Relaxed point defects in TaC4Hf3N4Zr4 (P63/mmc)

Each is one defect in a periodic cell, named by the atoms that it adds and removes. Nearby atoms may have rearranged, and its site needn't be the most stable one. Unless it was free, the lattice is the bulk crystal's, which may come from another functional.

One interstitial H atom (C24HHf18N24Ta6Zr24), relaxed in r2SCAN with the lattice free:
97
Lattice="-4.8644 -2.8085 0 4.8644 -2.8085 0 0 0 42.6477" pbc="T T T"
C 0.002 -3.746 1.245
C -1.62 -0.937 1.245
C 1.623 -0.937 1.245
Hf -3.241 -1.873 2.521
Hf 0.002 -1.874 2.521
Hf 3.244 -1.873 2.521
N -1.62 -2.809 3.856
N 1.623 -2.809 3.856
N 0.002 -0.001 3.854
Zr 0.002 -3.748 5.254
Zr -1.618 -0.936 5.254
Zr 1.621 -0.936 5.254
C -3.237 -1.871 6.582
C 0.002 -1.878 6.582
C 3.241 -1.871 6.582
Zr -1.62 -2.809 7.927
Zr 1.623 -2.809 7.927
Zr 0.002 -0.001 7.905
N 0.002 -3.717 9.285
N -1.645 -0.952 9.285
N 1.648 -0.952 9.285
Hf -3.246 -1.876 10.657
Hf 0.002 -1.868 10.657
Hf 3.249 -1.876 10.657
H 0.002 -0.001 10.657
N 0.002 -3.717 12.03
N -1.645 -0.952 12.03
N 1.648 -0.952 12.03
Zr -1.62 -2.809 13.387
Zr 1.623 -2.809 13.387
Zr 0.002 -0.001 13.409
C -3.237 -1.871 14.732
C 0.002 -1.878 14.732
C 3.241 -1.871 14.732
Zr 0.002 -3.748 16.06
Zr -1.618 -0.936 16.06
Zr 1.621 -0.936 16.06
N -1.62 -2.809 17.459
N 1.623 -2.809 17.459
N 0.002 -0.001 17.46
Hf -3.241 -1.873 18.794
Hf 0.002 -1.874 18.794
Hf 3.244 -1.873 18.794
C 0.002 -3.746 20.069
C -1.62 -0.937 20.069
C 1.623 -0.937 20.069
Ta -1.62 -2.809 21.345
Ta 1.623 -2.809 21.345
Ta 0.002 -0.001 21.343
C -3.241 -1.873 22.611
C 0.002 -1.874 22.611
C 3.244 -1.873 22.611
Hf 0.002 -3.745 23.883
Hf -1.62 -0.937 23.883
Hf 1.624 -0.937 23.883
N -1.62 -2.809 25.229
N 1.623 -2.809 25.229
N 0.002 -0.001 25.229
Zr -3.241 -1.873 26.619
Zr 0.002 -1.873 26.619
Zr 3.245 -1.873 26.619
C 0.002 -3.745 27.938
C -1.62 -0.937 27.938
C 1.623 -0.937 27.938
Zr -1.62 -2.809 29.297
Zr 1.623 -2.809 29.297
Zr 0.002 -0.001 29.296
N -3.24 -1.873 30.641
N 0.002 -1.874 30.641
N 3.244 -1.873 30.641
Hf 0.002 -3.748 31.981
Hf -1.617 -0.936 31.981
Hf 1.621 -0.936 31.981
N -3.24 -1.873 33.321
N 0.002 -1.874 33.321
N 3.244 -1.873 33.321
Zr -1.62 -2.809 34.665
Zr 1.623 -2.809 34.665
Zr 0.002 -0.001 34.666
C 0.002 -3.745 36.024
C -1.62 -0.937 36.024
C 1.623 -0.937 36.024
Zr -3.241 -1.873 37.343
Zr 0.002 -1.873 37.343
Zr 3.245 -1.873 37.343
N -1.62 -2.809 38.733
N 1.623 -2.809 38.733
N 0.002 -0.001 38.732
Hf 0.002 -3.745 40.079
Hf -1.62 -0.937 40.079
Hf 1.624 -0.937 40.079
C -3.241 -1.873 41.351
C 0.002 -1.874 41.351
C 3.244 -1.873 41.351
Ta -1.62 -2.809 42.617
Ta 1.623 -2.809 42.617
Ta 0.002 -0.001 42.618
